Relaxed structures: P-3m1 SrMg2N2(0001) on R-3 Ba2BiSbO6(0001)

6 cells of SrMg2N2(0001) on 2 of Ba2BiSbO6(0001), with [1-100] along [2-1-10]; the film is strained by −2.8% and −2.8% in the plane and +1.8% along its normal. The learned potential PET-MAD placed the film on the substrate, for up to three pairs of terminations. DFT then relaxed up to 6 Å on each side of the interface, with the rest of the substrate held and the rest of the film rigid, and the same atoms of each slab alone.

The interface (16 Ba, 8 Bi, 36 Mg, 36 N, 48 O, 8 Sb and 18 Sr atoms), relaxed in r2SCAN+rVV10:
170
Lattice="-3.033 5.2533 0 -9.0989 -5.2533 0 0 0 51.2" pbc="T T F"
Bi -6.004 3.459 6.601
O -4.799 2.128 7.648
O -4.634 -2.328 7.717
O -2.547 -0.086 7.681
Ba -11.791 0.138 7.674
O -1.917 2.811 7.692
O -7.524 -2.722 7.839
Ba -6.412 -0.223 7.778
O -8.938 0.157 7.766
Sb -6.058 -3.494 8.838
Sb -3.047 1.725 8.782
Ba -9.156 -1.793 9.832
O -4.293 0.616 9.836
O -1.51 1.133 9.933
O -7.527 1.167 9.941
O -6.202 -1.897 10.049
O -10.37 0.749 10.033
O -3.391 3.281 10.006
Ba -6.063 3.501 10.168
Bi -12.127 -0.004 11.293
Bi -6.08 -0.02 11.318
Ba -6.066 -3.502 12.509
Ba -3.033 1.751 12.509
O -8.811 -3.36 12.595
O -10.637 -1.196 12.595
O -4.571 -1.196 12.595
O -7.849 -0.697 12.595
O -1.783 -0.697 12.595
O -5.778 1.893 12.595
Sb -9.099 -1.751 13.743
Sb -3.033 -1.751 13.743
O -10.349 -2.805 14.892
O -7.561 -2.307 14.892
O -9.387 -0.142 14.892
O -3.321 -0.142 14.892
O -7.316 2.448 14.892
O -4.528 2.947 14.892
Ba -6.066 0 14.977
Ba 0 0 14.977
Bi -6.066 -3.502 16.188
Bi -3.033 1.751 16.188
Ba -9.099 -1.751 17.399
Ba -3.033 -1.751 17.399
O -7.849 -4.199 17.484
O -5.778 -1.609 17.484
O -7.604 0.556 17.484
O -1.538 0.556 17.484
O -4.816 1.054 17.484
O -2.745 3.644 17.484
Sb -6.066 0 18.633
Sb 0 0 18.633
O -9.387 -3.644 19.781
O -7.316 -1.054 19.781
O -10.594 -0.555 19.781
O -4.528 -0.555 19.781
O -6.354 1.609 19.781
O -4.283 4.199 19.781
Ba -6.066 -3.502 19.867
Ba -3.033 1.751 19.867
Bi -9.109 -1.745 21.001
Bi -3.019 -1.723 21.038
O -8.82 0.163 22.311
O -2.626 0.177 22.338
O -4.548 2.262 22.33
O -4.921 -2.368 22.421
Ba -6.08 0.018 22.391
O -1.754 2.837 22.392
O -7.65 -2.947 22.458
Ba -12.113 -0.01 22.585
Sb -2.994 1.779 23.521
Sb -9.147 1.699 23.567
Ba -9.108 -1.782 24.416
Ba -6.033 3.439 24.465
O -4.105 0.549 24.587
O -7.5 1.273 24.575
O -3.468 3.35 24.642
O -10.24 0.46 24.715
O -1.538 1.327 24.847
O -6.49 -2.202 25
Mg -3.047 0.902 26.312
Bi -5.803 0.193 26.367
Mg -8.255 1.859 26.352
Mg -3.641 3.62 26.671
Mg -10.2 -0.033 26.798
Mg -9.816 -3.647 26.902
Mg -7.29 -1.933 26.979
N -8.019 0.017 27.418
N -4.686 1.754 27.431
N -10.863 -1.888 27.507
N -1.759 -0.095 27.527
N -5.263 -1.713 27.606
N -7.966 -3.631 27.741
Sr -6.048 3.448 28.84
Sr -2.927 1.673 29.331
Sr -9.053 -1.825 29.394
Sr -12.05 -0.122 29.38
Sr -9.007 1.666 29.393
Sr -5.977 -0.051 29.521
N -10.014 -3.577 31.137
N -6.971 -1.818 31.147
N -3.971 -0.048 31.111
N -6.995 1.656 31.149
N -3.926 3.432 31.136
N -10.011 -0.079 31.165
Mg -7.996 -3.58 31.715
Mg -11.031 -1.834 31.731
Mg -4.907 -1.832 31.689
Mg -8.007 -0.08 31.748
Mg -1.955 -0.107 31.662
Mg -4.971 1.74 31.681
Mg -10.016 -3.575 33.409
Mg -6.983 -1.824 33.409
Mg -10.016 -0.073 33.409
Mg -3.95 -0.073 33.409
Mg -6.983 1.678 33.409
Mg -3.95 3.429 33.409
N -7.994 -3.576 33.976
N -11.027 -1.824 33.976
N -4.961 -1.825 33.976
N -7.994 -0.073 33.976
N -1.928 -0.073 33.976
N -4.961 1.678 33.976
Sr -9.005 -1.825 35.781
Sr -12.038 -0.073 35.781
Sr -5.972 -0.073 35.781
Sr -9.005 1.678 35.781
Sr -2.939 1.678 35.781
Sr -5.972 3.429 35.781
N -10.015 -3.575 37.585
N -6.982 -1.824 37.585
N -10.015 -0.073 37.585
N -3.949 -0.073 37.585
N -6.982 1.678 37.585
N -3.949 3.429 37.585
Mg -7.993 -3.576 38.151
Mg -11.026 -1.825 38.151
Mg -4.96 -1.825 38.151
Mg -7.993 -0.074 38.151
Mg -1.927 -0.074 38.151
Mg -4.96 1.677 38.151
Mg -10.016 -3.575 39.854
Mg -6.983 -1.824 39.854
Mg -10.016 -0.073 39.854
Mg -3.95 -0.073 39.854
Mg -6.983 1.678 39.854
Mg -3.95 3.429 39.854
N -7.993 -3.576 40.405
N -11.026 -1.825 40.405
N -4.96 -1.825 40.405
N -7.993 -0.074 40.405
N -1.927 -0.074 40.405
N -4.96 1.677 40.405
Sr -8.996 -1.819 42.227
Sr -12.029 -0.068 42.227
Sr -5.963 -0.068 42.227
Sr -8.996 1.683 42.227
Sr -2.93 1.683 42.227
Sr -5.963 3.434 42.227
N -10.015 -3.579 44.01
N -6.982 -1.828 44.01
N -10.015 -0.077 44.01
N -3.949 -0.077 44.01
N -6.982 1.674 44.01
N -3.949 3.425 44.01
Mg -7.994 -3.579 44.617
Mg -11.027 -1.827 44.617
Mg -4.961 -1.828 44.617
Mg -7.994 -0.076 44.617
Mg -1.928 -0.076 44.617
Mg -4.961 1.675 44.617

The strained slab of P-3m1 SrMg2N2(0001) alone (36 Mg, 36 N and 18 Sr atoms), relaxed in r2SCAN+rVV10:
90
Lattice="-3.033 5.2533 0 -9.0989 -5.2533 0 0 0 30.72" pbc="T T F"
Mg -10.019 -3.573 6.534
Mg -6.987 -1.822 6.534
Mg -10.019 -0.071 6.534
Mg -3.954 -0.071 6.534
Mg -6.987 1.68 6.534
Mg -3.954 3.432 6.533
N -7.997 -3.573 7.142
N -11.031 -1.822 7.142
N -4.965 -1.822 7.142
N -7.997 -0.071 7.142
N -1.932 -0.071 7.141
N -4.964 1.68 7.141
Sr -9.008 -1.821 8.922
Sr -12.041 -0.069 8.92
Sr -5.975 -0.07 8.921
Sr -9.008 1.682 8.919
Sr -2.943 1.682 8.919
Sr -5.974 3.433 8.92
N -10.02 -3.572 10.72
N -6.987 -1.821 10.72
N -10.02 -0.07 10.72
N -3.954 -0.07 10.72
N -6.987 1.682 10.72
N -3.955 3.433 10.72
Mg -7.998 -3.572 11.29
Mg -11.032 -1.821 11.29
Mg -4.965 -1.821 11.29
Mg -7.998 -0.069 11.29
Mg -1.932 -0.069 11.29
Mg -4.965 1.682 11.29
Mg -10.02 -3.571 12.989
Mg -6.987 -1.82 12.989
Mg -10.02 -0.069 12.989
Mg -3.954 -0.069 12.989
Mg -6.987 1.682 12.989
Mg -3.954 3.433 12.989
N -7.999 -3.571 13.555
N -11.032 -1.82 13.555
N -4.966 -1.82 13.555
N -7.999 -0.069 13.555
N -1.933 -0.069 13.555
N -4.966 1.682 13.555
Sr -9.01 -1.821 15.36
Sr -12.043 -0.069 15.36
Sr -5.977 -0.069 15.36
Sr -9.01 1.682 15.36
Sr -2.944 1.682 15.36
Sr -5.977 3.433 15.36
N -10.02 -3.571 17.165
N -6.987 -1.82 17.165
N -10.02 -0.069 17.165
N -3.954 -0.069 17.165
N -6.987 1.682 17.165
N -3.954 3.433 17.165
Mg -7.998 -3.572 17.731
Mg -11.031 -1.821 17.731
Mg -4.965 -1.821 17.731
Mg -7.998 -0.069 17.731
Mg -1.932 -0.069 17.731
Mg -4.965 1.681 17.731
Mg -10.02 -3.571 19.434
Mg -6.987 -1.82 19.434
Mg -10.02 -0.069 19.434
Mg -3.954 -0.069 19.434
Mg -6.987 1.682 19.434
Mg -3.954 3.433 19.434
N -7.997 -3.572 19.985
N -11.03 -1.821 19.985
N -4.964 -1.821 19.985
N -7.997 -0.069 19.985
N -1.931 -0.069 19.985
N -4.964 1.682 19.985
Sr -9.001 -1.815 21.807
Sr -12.034 -0.064 21.807
Sr -5.968 -0.064 21.807
Sr -9.001 1.687 21.807
Sr -2.935 1.687 21.807
Sr -5.968 3.438 21.807
N -10.02 -3.575 23.589
N -6.987 -1.824 23.589
N -10.02 -0.073 23.589
N -3.954 -0.073 23.589
N -6.987 1.678 23.589
N -3.953 3.429 23.589
Mg -7.999 -3.575 24.196
Mg -11.032 -1.823 24.196
Mg -4.966 -1.823 24.196
Mg -7.999 -0.072 24.196
Mg -1.933 -0.072 24.196
Mg -4.966 1.679 24.196
